Relaxed structures: Pm-3m CsPbBr3(100) on P63/mmc MoTe2(0001)

3 cells of CsPbBr3(100) on 10 of MoTe2(0001), with [010] along [1-100]; the film is strained by +4.4% and +0.5% in the plane and −0.6% along its normal. The learned potential PET-MAD placed the film on the substrate, for up to three pairs of terminations. DFT then relaxed up to 6 Å on each side of the interface, with the rest of the substrate held and the rest of the film rigid, and the same atoms of each slab alone.

The interface (36 Br, 12 Cs, 40 Mo, 12 Pb and 80 Te atoms), relaxed in r2SCAN+rVV10:
180
Lattice="0 6.1415 0 -17.7291 0 0 0 0 64" pbc="T T F"
Te -15.961 1.024 7.721
Te -12.415 1.024 7.721
Te -8.87 1.024 7.721
Te -5.324 1.024 7.721
Te -1.778 1.024 7.721
Te -14.188 4.094 7.721
Te -10.642 4.094 7.721
Te -7.097 4.094 7.721
Te -3.551 4.094 7.721
Te -0.005 4.094 7.721
Mo -14.19 2.048 9.511
Mo -10.644 2.048 9.511
Mo -7.099 2.048 9.511
Mo -3.553 2.048 9.511
Mo -0.007 2.048 9.511
Mo -15.963 5.119 9.511
Mo -12.417 5.119 9.511
Mo -8.871 5.119 9.511
Mo -5.326 5.119 9.511
Mo -1.78 5.119 9.511
Te -15.962 1.024 11.305
Te -12.416 1.024 11.305
Te -8.87 1.024 11.305
Te -5.325 1.024 11.305
Te -1.779 1.024 11.305
Te -14.189 4.094 11.305
Te -10.643 4.094 11.305
Te -7.098 4.094 11.305
Te -3.552 4.094 11.305
Te -0.006 4.094 11.305
Te -14.183 2.047 14.782
Te -10.637 2.047 14.782
Te -7.092 2.047 14.782
Te -3.546 2.047 14.782
Te 0 2.047 14.782
Te -15.956 5.118 14.782
Te -12.41 5.118 14.782
Te -8.865 5.118 14.782
Te -5.319 5.118 14.782
Te -1.773 5.118 14.782
Mo -15.956 1.024 16.578
Mo -12.41 1.024 16.578
Mo -8.865 1.024 16.578
Mo -5.319 1.024 16.578
Mo -1.773 1.024 16.578
Mo -14.183 4.094 16.578
Mo -10.637 4.094 16.578
Mo -7.092 4.094 16.578
Mo -3.546 4.094 16.578
Mo 0 4.094 16.578
Te -14.183 2.047 18.373
Te -10.637 2.047 18.373
Te -7.092 2.047 18.373
Te -3.546 2.047 18.373
Te 0 2.047 18.373
Te -15.956 5.118 18.373
Te -12.41 5.118 18.373
Te -8.865 5.118 18.373
Te -5.319 5.118 18.373
Te -1.773 5.118 18.373
Te -15.956 1.024 21.902
Te -12.41 1.024 21.902
Te -8.865 1.024 21.902
Te -5.319 1.024 21.902
Te -1.773 1.024 21.902
Te -14.183 4.094 21.902
Te -10.637 4.094 21.902
Te -7.092 4.094 21.902
Te -3.546 4.094 21.902
Te 0 4.094 21.902
Mo -14.183 2.047 23.698
Mo -10.637 2.047 23.698
Mo -7.092 2.047 23.698
Mo -3.546 2.047 23.698
Mo 0 2.047 23.698
Mo -15.956 5.118 23.698
Mo -12.41 5.118 23.698
Mo -8.865 5.118 23.698
Mo -5.319 5.118 23.698
Mo -1.773 5.118 23.698
Te -15.956 1.024 25.493
Te -12.41 1.024 25.493
Te -8.865 1.024 25.493
Te -5.319 1.024 25.493
Te -1.773 1.024 25.493
Te -14.183 4.094 25.493
Te -10.637 4.094 25.493
Te -7.092 4.094 25.493
Te -3.546 4.094 25.493
Te 0 4.094 25.493
Te -17.716 2.063 28.978
Te -14.175 2.062 28.991
Te -10.628 2.066 28.978
Te -7.077 2.059 28.989
Te -3.539 2.059 28.982
Te -15.946 5.132 28.98
Te -12.4 5.135 28.982
Te -8.854 5.132 28.985
Te -5.308 5.126 28.98
Te -1.762 5.128 28.987
Mo -15.957 1.03 30.779
Mo -12.39 1.04 30.776
Mo -8.861 1.042 30.773
Mo -5.301 1.02 30.779
Mo -1.76 1.045 30.768
Mo -17.709 4.106 30.778
Mo -14.175 4.119 30.778
Mo -10.63 4.109 30.776
Mo -7.076 4.113 30.781
Mo -3.544 4.105 30.78
Te -17.723 2.063 32.575
Te -14.177 2.061 32.554
Te -10.625 2.071 32.576
Te -7.075 2.054 32.557
Te -3.533 2.055 32.569
Te -15.942 5.13 32.582
Te -12.401 5.137 32.571
Te -8.858 5.137 32.565
Te -5.309 5.123 32.588
Te -1.759 5.137 32.554
Pb -13.877 0.417 35.806
Pb -7.965 0.697 35.811
Pb -2.047 0.757 35.804
Br -10.928 0.512 36.194
Br -16.828 0.594 36.208
Br -5.015 0.692 36.178
Br -8.001 3.557 36.175
Br -2.031 3.602 36.178
Br -13.896 3.688 36.158
Br -7.967 0.41 38.609
Br -2.079 0.442 38.597
Br -13.878 0.671 38.61
Cs -16.807 3.704 38.625
Cs -10.94 3.667 38.613
Cs -5.014 3.769 38.6
Br -16.831 0.605 41.553
Pb -13.876 0.605 41.553
Br -10.921 0.605 41.553
Pb -7.966 0.605 41.553
Br -5.012 0.605 41.553
Pb -2.057 0.605 41.553
Br -13.876 3.676 41.553
Br -7.966 3.676 41.553
Br -2.057 3.676 41.553
Br -13.876 0.605 44.475
Br -7.966 0.605 44.475
Br -2.057 0.605 44.475
Cs -16.831 3.676 44.475
Cs -10.921 3.676 44.475
Cs -5.012 3.676 44.475
Br -16.831 0.605 47.398
Pb -13.876 0.605 47.398
Br -10.921 0.605 47.398
Pb -7.966 0.605 47.398
Br -5.012 0.605 47.398
Pb -2.057 0.605 47.398
Br -13.876 3.676 47.398
Br -7.966 3.676 47.398
Br -2.057 3.676 47.398
Br -13.876 0.605 50.321
Br -7.966 0.605 50.321
Br -2.057 0.605 50.321
Cs -16.831 3.676 50.321
Cs -10.921 3.676 50.321
Cs -5.012 3.676 50.321
Br -16.84 0.591 53.215
Br -10.931 0.591 53.215
Br -5.021 0.591 53.215
Br -13.887 3.671 53.218
Br -7.977 3.671 53.218
Br -2.067 3.671 53.218
Pb -13.888 0.607 53.385
Pb -7.978 0.607 53.385
Pb -2.069 0.607 53.385
Cs -16.834 3.675 55.568
Cs -10.924 3.675 55.568
Cs -5.014 3.675 55.568
Br -13.911 0.593 56.253
Br -8.001 0.593 56.253
Br -2.091 0.593 56.253

The strained slab of Pm-3m CsPbBr3(100) alone (36 Br, 12 Cs and 12 Pb atoms), relaxed in r2SCAN+rVV10:
60
Lattice="0 6.1415 0 -17.7291 0 0 0 0 33.6" pbc="T T F"
Pb -13.878 0.749 6.596
Pb -7.968 0.749 6.596
Pb -2.058 0.749 6.596
Br -16.833 0.635 6.93
Br -10.923 0.635 6.93
Br -5.013 0.635 6.93
Br -13.876 3.567 6.939
Br -7.966 3.567 6.939
Br -2.057 3.567 6.939
Cs -16.828 3.7 9.341
Cs -10.919 3.7 9.341
Cs -5.009 3.7 9.341
Br -13.878 0.431 9.371
Br -7.968 0.431 9.371
Br -2.058 0.431 9.371
Br -16.826 0.614 12.335
Pb -13.871 0.614 12.335
Br -10.917 0.614 12.335
Pb -7.962 0.614 12.335
Br -5.007 0.614 12.335
Pb -2.052 0.614 12.335
Br -13.871 3.685 12.335
Br -7.962 3.685 12.335
Br -2.052 3.685 12.335
Br -13.871 0.614 15.258
Br -7.962 0.614 15.258
Br -2.052 0.614 15.258
Cs -16.826 3.685 15.258
Cs -10.917 3.685 15.258
Cs -5.007 3.685 15.258
Br -16.826 0.614 18.18
Pb -13.871 0.614 18.18
Br -10.917 0.614 18.18
Pb -7.962 0.614 18.18
Br -5.007 0.614 18.18
Pb -2.052 0.614 18.18
Br -13.871 3.685 18.18
Br -7.962 3.685 18.18
Br -2.052 3.685 18.18
Br -13.871 0.614 21.103
Br -7.962 0.614 21.103
Br -2.052 0.614 21.103
Cs -16.826 3.685 21.103
Cs -10.917 3.685 21.103
Cs -5.007 3.685 21.103
Br -16.836 0.6 23.997
Br -10.926 0.6 23.997
Br -5.016 0.6 23.997
Br -13.882 3.68 24
Br -7.973 3.68 24
Br -2.063 3.68 24
Pb -13.883 0.616 24.168
Pb -7.974 0.616 24.168
Pb -2.064 0.616 24.168
Cs -16.829 3.684 26.35
Cs -10.919 3.684 26.35
Cs -5.009 3.684 26.35
Br -13.906 0.602 27.035
Br -7.997 0.602 27.035
Br -2.087 0.602 27.035

The interface (36 Br, 12 Cs, 40 Mo, 12 Pb and 80 Te atoms), relaxed in r2SCAN+rVV10:
180
Lattice="0 6.1415 0 -17.7291 0 0 0 0 64" pbc="T T F"
Te -15.961 1.024 7.738
Te -12.415 1.024 7.738
Te -8.87 1.024 7.738
Te -5.324 1.024 7.738
Te -1.778 1.024 7.738
Te -14.188 4.094 7.738
Te -10.642 4.094 7.738
Te -7.097 4.094 7.738
Te -3.551 4.094 7.738
Te -0.005 4.094 7.738
Mo -14.19 2.048 9.528
Mo -10.644 2.048 9.528
Mo -7.099 2.048 9.528
Mo -3.553 2.048 9.528
Mo -0.007 2.048 9.528
Mo -15.963 5.119 9.528
Mo -12.417 5.119 9.528
Mo -8.871 5.119 9.528
Mo -5.326 5.119 9.528
Mo -1.78 5.119 9.528
Te -15.962 1.024 11.322
Te -12.416 1.024 11.322
Te -8.87 1.024 11.322
Te -5.325 1.024 11.322
Te -1.779 1.024 11.322
Te -14.189 4.094 11.322
Te -10.643 4.094 11.322
Te -7.098 4.094 11.322
Te -3.552 4.094 11.322
Te -0.006 4.094 11.322
Te -14.183 2.047 14.8
Te -10.637 2.047 14.8
Te -7.092 2.047 14.8
Te -3.546 2.047 14.8
Te 0 2.047 14.8
Te -15.956 5.118 14.8
Te -12.41 5.118 14.8
Te -8.865 5.118 14.8
Te -5.319 5.118 14.8
Te -1.773 5.118 14.8
Mo -15.956 1.024 16.595
Mo -12.41 1.024 16.595
Mo -8.865 1.024 16.595
Mo -5.319 1.024 16.595
Mo -1.773 1.024 16.595
Mo -14.183 4.094 16.595
Mo -10.637 4.094 16.595
Mo -7.092 4.094 16.595
Mo -3.546 4.094 16.595
Mo 0 4.094 16.595
Te -14.183 2.047 18.39
Te -10.637 2.047 18.39
Te -7.092 2.047 18.39
Te -3.546 2.047 18.39
Te 0 2.047 18.39
Te -15.956 5.118 18.39
Te -12.41 5.118 18.39
Te -8.865 5.118 18.39
Te -5.319 5.118 18.39
Te -1.773 5.118 18.39
Te -15.956 1.024 21.919
Te -12.41 1.024 21.919
Te -8.865 1.024 21.919
Te -5.319 1.024 21.919
Te -1.773 1.024 21.919
Te -14.183 4.094 21.919
Te -10.637 4.094 21.919
Te -7.092 4.094 21.919
Te -3.546 4.094 21.919
Te 0 4.094 21.919
Mo -14.183 2.047 23.715
Mo -10.637 2.047 23.715
Mo -7.092 2.047 23.715
Mo -3.546 2.047 23.715
Mo 0 2.047 23.715
Mo -15.956 5.118 23.715
Mo -12.41 5.118 23.715
Mo -8.865 5.118 23.715
Mo -5.319 5.118 23.715
Mo -1.773 5.118 23.715
Te -15.956 1.024 25.51
Te -12.41 1.024 25.51
Te -8.865 1.024 25.51
Te -5.319 1.024 25.51
Te -1.773 1.024 25.51
Te -14.183 4.094 25.51
Te -10.637 4.094 25.51
Te -7.092 4.094 25.51
Te -3.546 4.094 25.51
Te 0 4.094 25.51
Te -17.725 2.034 29
Te -14.176 2.044 29
Te -10.631 2.035 29.002
Te -7.087 2.044 29
Te -3.538 2.034 29
Te -15.95 5.118 28.994
Te -12.405 5.12 28.995
Te -8.858 5.12 28.994
Te -5.313 5.118 28.993
Te -1.767 5.117 28.992
Mo -15.946 1.02 30.796
Mo -12.409 1.02 30.801
Mo -8.854 1.02 30.801
Mo -5.316 1.02 30.794
Mo -1.767 1.013 30.804
Mo -17.725 4.088 30.779
Mo -14.177 4.095 30.786
Mo -10.631 4.089 30.78
Mo -7.087 4.096 30.786
Mo -3.538 4.088 30.779
Te -17.719 2.047 32.583
Te -10.631 2.044 32.584
Te -3.544 2.047 32.583
Te -14.181 2.06 32.586
Te -7.08 2.061 32.585
Te -15.958 5.109 32.58
Te -12.399 5.106 32.579
Te -8.864 5.106 32.581
Te -5.306 5.109 32.58
Te -1.767 5.095 32.581
Br -14.04 0.143 35.808
Br -7.24 0.172 35.809
Br -1.783 0.839 35.825
Cs -10.723 3.798 36.334
Cs -16.584 3.404 36.465
Cs -4.779 3.385 36.455
Br -10.669 0.641 38.362
Pb -13.651 0.399 38.664
Pb -7.686 0.402 38.656
Pb -1.806 0.509 38.698
Br -13.592 3.492 38.788
Br -7.78 3.5 38.767
Br -1.813 3.557 38.832
Br -16.579 0.441 38.942
Br -4.758 0.449 38.958
Br -13.612 0.417 41.67
Br -7.702 0.417 41.67
Br -1.792 0.417 41.67
Cs -16.567 3.488 41.67
Cs -10.657 3.488 41.67
Cs -4.747 3.488 41.67
Br -16.567 0.417 44.593
Pb -13.612 0.417 44.593
Br -10.657 0.417 44.593
Pb -7.702 0.417 44.593
Br -4.747 0.417 44.593
Pb -1.792 0.417 44.593
Br -13.612 3.488 44.593
Br -7.702 3.488 44.593
Br -1.792 3.488 44.593
Br -13.612 0.417 47.516
Br -7.702 0.417 47.516
Br -1.792 0.417 47.516
Cs -16.567 3.488 47.516
Cs -10.657 3.488 47.516
Cs -4.747 3.488 47.516
Br -16.567 0.417 50.438
Pb -13.612 0.417 50.438
Br -10.657 0.417 50.438
Pb -7.702 0.417 50.438
Br -4.747 0.417 50.438
Pb -1.792 0.417 50.438
Br -13.612 3.488 50.438
Br -7.702 3.488 50.438
Br -1.792 3.488 50.438
Br -13.62 0.232 53.421
Br -7.711 0.232 53.421
Br -1.801 0.232 53.421
Cs -16.568 3.487 53.439
Cs -10.658 3.487 53.439
Cs -4.748 3.487 53.439
Br -13.616 3.367 55.843
Br -7.706 3.367 55.843
Br -1.797 3.367 55.843
Br -16.568 0.433 55.874
Br -10.658 0.433 55.874
Br -4.749 0.433 55.874
Pb -13.616 0.559 56.21
Pb -7.706 0.559 56.21
Pb -1.796 0.559 56.21

The strained slab of Pm-3m CsPbBr3(100) alone (36 Br, 12 Cs and 12 Pb atoms), relaxed in r2SCAN+rVV10:
60
Lattice="0 6.1415 0 -17.7291 0 0 0 0 33.6" pbc="T T F"
Br -13.6 0.148 6.593
Br -7.719 0.133 6.593
Br -1.805 0.136 6.593
Cs -10.641 3.81 7.303
Cs -4.727 3.837 7.306
Cs -16.547 3.853 7.301
Pb -13.602 0.48 9.465
Pb -7.696 0.47 9.465
Pb -1.784 0.482 9.466
Br -16.557 0.68 9.562
Br -10.648 0.652 9.582
Br -4.738 0.667 9.571
Br -13.599 3.576 9.647
Br -7.693 3.569 9.651
Br -1.779 3.58 9.652
Br -13.601 0.419 12.495
Br -7.691 0.419 12.495
Br -1.781 0.419 12.495
Cs -16.555 3.49 12.495
Cs -10.646 3.49 12.495
Cs -4.736 3.49 12.495
Br -16.555 0.419 15.418
Pb -13.601 0.419 15.418
Br -10.646 0.419 15.418
Pb -7.691 0.419 15.418
Br -4.736 0.419 15.418
Pb -1.781 0.419 15.418
Br -13.601 3.49 15.418
Br -7.691 3.49 15.418
Br -1.781 3.49 15.418
Br -13.601 0.419 18.34
Br -7.691 0.419 18.34
Br -1.781 0.419 18.34
Cs -16.555 3.49 18.34
Cs -10.646 3.49 18.34
Cs -4.736 3.49 18.34
Br -16.555 0.419 21.263
Pb -13.601 0.419 21.263
Br -10.646 0.419 21.263
Pb -7.691 0.419 21.263
Br -4.736 0.419 21.263
Pb -1.781 0.419 21.263
Br -13.601 3.49 21.263
Br -7.691 3.49 21.263
Br -1.781 3.49 21.263
Br -13.609 0.234 24.246
Br -7.7 0.234 24.246
Br -1.79 0.234 24.246
Cs -16.557 3.489 24.264
Cs -10.647 3.489 24.264
Cs -4.737 3.489 24.264
Br -16.557 0.435 26.698
Br -10.647 0.435 26.698
Br -4.737 0.435 26.698
Br -13.605 3.369 26.668
Br -7.695 3.369 26.668
Br -1.786 3.369 26.668
Pb -13.604 0.561 27.035
Pb -7.695 0.561 27.035
Pb -1.785 0.561 27.035
